Relaxed surfaces of PtCo3 (Pm-3m)

Miller indices refer to the conventional cell with roughly a = 3.6 Å. A slab's termination, or an adsorbate's site, needn't be the most stable one. Unless it was free, the lattice is the bulk crystal's, which may come from another functional.

A (111) slab (15 Co and 5 Pt atoms, net moment 31 μB), relaxed in r2SCAN:
20
Lattice="5.169 0 0 2.5845 4.4765 0 0 0 22.6609" pbc="T T F"
Pt 0 0 7.059
Co 2.585 0.034 7.225
Co 1.322 2.221 7.225
Co 3.847 2.221 7.225
Co 1.284 0.741 9.188
Co 3.885 0.741 9.188
Co 2.585 2.994 9.188
Pt 5.169 2.984 9.251
Pt 2.585 1.492 11.33
Co 5.169 1.492 11.33
Co 3.877 3.73 11.33
Co 6.461 3.73 11.33
Pt 0 0 13.41
Co 3.885 2.243 13.473
Co 6.453 2.243 13.473
Co 5.169 4.467 13.473
Co 1.322 0.763 15.436
Co 3.847 0.763 15.436
Co 2.585 2.95 15.436
Pt 5.169 2.984 15.602

A (221) slab (54 Co and 18 Pt atoms, net moment 113.1 μB), relaxed in r2SCAN:
72
Lattice="5.169 0 0 0 15.507 0 0 0 25.1851" pbc="T T F"
Co 1.166 1.16 7.344
Co 4.003 1.16 7.344
Pt 2.585 14.57 7.662
Pt 0 6.94 7.753
Co 2.585 6.828 7.876
Co 0 14.633 7.855
Co 1.218 4.796 8.461
Co 3.951 4.796 8.461
Co 1.335 12.472 8.473
Co 3.834 12.472 8.473
Pt 2.585 2.673 8.787
Co 0 2.625 8.89
Pt 0 10.311 8.864
Co 2.585 10.397 9.038
Co 1.301 8.22 9.508
Co 3.868 8.22 9.508
Co 1.365 0.403 9.572
Co 3.804 0.403 9.572
Co 2.585 13.771 10.14
Co 0 6.094 10.164
Pt 2.585 6.088 10.239
Pt 0 13.78 10.212
Co 1.308 3.891 10.748
Co 3.861 3.891 10.748
Co 1.279 11.588 10.751
Co 3.89 11.588 10.751
Pt 0 1.719 11.332
Co 2.585 1.782 11.31
Pt 2.585 9.422 11.4
Co 0 9.472 11.371
Co 1.282 7.33 12.041
Co 3.887 7.33 12.041
Co 1.291 15.093 12.005
Co 3.878 15.093 12.005
Pt 0 5.169 12.593
Co 2.585 5.169 12.593
Co 0 12.923 12.593
Pt 2.585 12.923 12.593
Co 1.282 3.008 13.144
Co 3.887 3.008 13.144
Co 1.291 10.752 13.18
Co 3.878 10.752 13.18
Co 0 0.866 13.814
Pt 2.585 0.916 13.785
Pt 0 8.619 13.853
Co 2.585 8.556 13.875
Co 1.308 6.447 14.437
Co 3.861 6.447 14.437
Co 1.279 14.257 14.434
Co 3.89 14.257 14.434
Pt 2.585 4.25 14.946
Co 0 4.244 15.021
Pt 0 12.065 14.973
Co 2.585 12.074 15.045
Co 1.365 9.935 15.613
Co 3.804 9.935 15.613
Co 1.301 2.118 15.677
Co 3.868 2.118 15.677
Co 2.585 15.448 16.147
Pt 0 0.028 16.321
Co 0 7.713 16.296
Pt 2.585 7.665 16.398
Co 1.218 5.542 16.724
Co 3.951 5.542 16.724
Co 1.335 13.373 16.712
Co 3.834 13.373 16.712
Co 2.585 3.51 17.309
Co 0 11.212 17.33
Pt 0 3.398 17.432
Pt 2.585 11.275 17.523
Co 1.166 9.178 17.841
Co 4.003 9.178 17.841

A (110) slab (24 Co and 8 Pt atoms, net moment 50.5 μB), relaxed in r2SCAN:
32
Lattice="5.169 0 0 0 7.3101 0 0 0 24.558" pbc="T T F"
Co 1.399 5.483 7.363
Co 3.77 5.483 7.363
Pt 0 0.088 8.336
Pt 0 3.567 8.336
Co 2.585 3.733 8.488
Co 2.585 7.232 8.488
Co 1.293 1.828 9.692
Co 3.876 1.828 9.692
Co 1.227 5.483 9.711
Co 3.942 5.483 9.711
Co 0 0.028 10.962
Pt 2.585 0.021 11.019
Co 0 3.627 10.962
Pt 2.585 3.634 11.019
Co 1.269 1.828 12.276
Co 3.9 1.828 12.276
Co 1.315 5.483 12.282
Co 3.854 5.483 12.282
Pt 0 3.676 13.539
Pt 0 7.289 13.539
Co 2.585 3.683 13.596
Co 2.585 7.282 13.596
Co 1.357 1.828 14.847
Co 3.812 1.828 14.847
Co 1.292 5.483 14.866
Co 3.877 5.483 14.866
Co 0 0.078 16.07
Co 0 3.577 16.07
Pt 2.585 3.743 16.222
Pt 2.585 7.222 16.222
Co 1.185 1.828 17.195
Co 3.984 1.828 17.195

A (211) slab (42 Co and 14 Pt atoms, net moment 88.2 μB), relaxed in r2SCAN:
56
Lattice="5.169 0 0 0 12.6614 0 0 0 24.6651" pbc="T T F"
Co 1.306 0.005 7.325
Co 3.863 0.005 7.325
Pt 0 2.114 7.83
Pt 0 8.514 7.896
Co 2.585 2.092 8.021
Co 2.585 8.63 8.118
Co 1.291 10.573 8.621
Co 3.878 10.573 8.621
Co 1.338 4.136 8.671
Co 3.831 4.136 8.671
Pt 2.585 6.317 9.188
Co 0 6.359 9.294
Co 0 0.026 9.404
Pt 2.585 12.623 9.461
Co 1.282 2.117 10.091
Co 3.887 2.117 10.091
Co 1.251 8.397 10.113
Co 3.918 8.397 10.113
Pt 0 4.248 10.812
Co 2.585 4.221 10.786
Co 2.585 10.524 10.888
Pt 0 10.558 10.894
Co 1.32 6.333 11.51
Co 3.849 6.333 11.51
Co 1.284 12.653 11.646
Co 3.885 12.653 11.646
Co 0 2.11 12.333
Pt 2.585 2.11 12.333
Co 0 8.441 12.333
Pt 2.585 8.441 12.333
Co 1.284 4.228 13.019
Co 3.885 4.228 13.019
Co 1.32 10.549 13.155
Co 3.849 10.549 13.155
Pt 0 6.324 13.771
Co 2.585 6.358 13.777
Co 2.585 -0.001 13.879
Pt 0 12.634 13.854
Co 1.282 2.103 14.574
Co 3.887 2.103 14.574
Co 1.251 8.485 14.552
Co 3.918 8.485 14.552
Pt 2.585 4.259 15.204
Co 0 4.194 15.261
Co 0 10.522 15.371
Pt 2.585 10.565 15.478
Co 1.338 0.085 15.995
Co 3.831 0.085 15.995
Co 1.291 6.308 16.044
Co 3.878 6.308 16.044
Co 2.585 8.252 16.548
Co 2.585 2.129 16.644
Pt 0 2.106 16.835
Pt 0 8.368 16.769
Co 1.306 4.216 17.34
Co 3.863 4.216 17.34
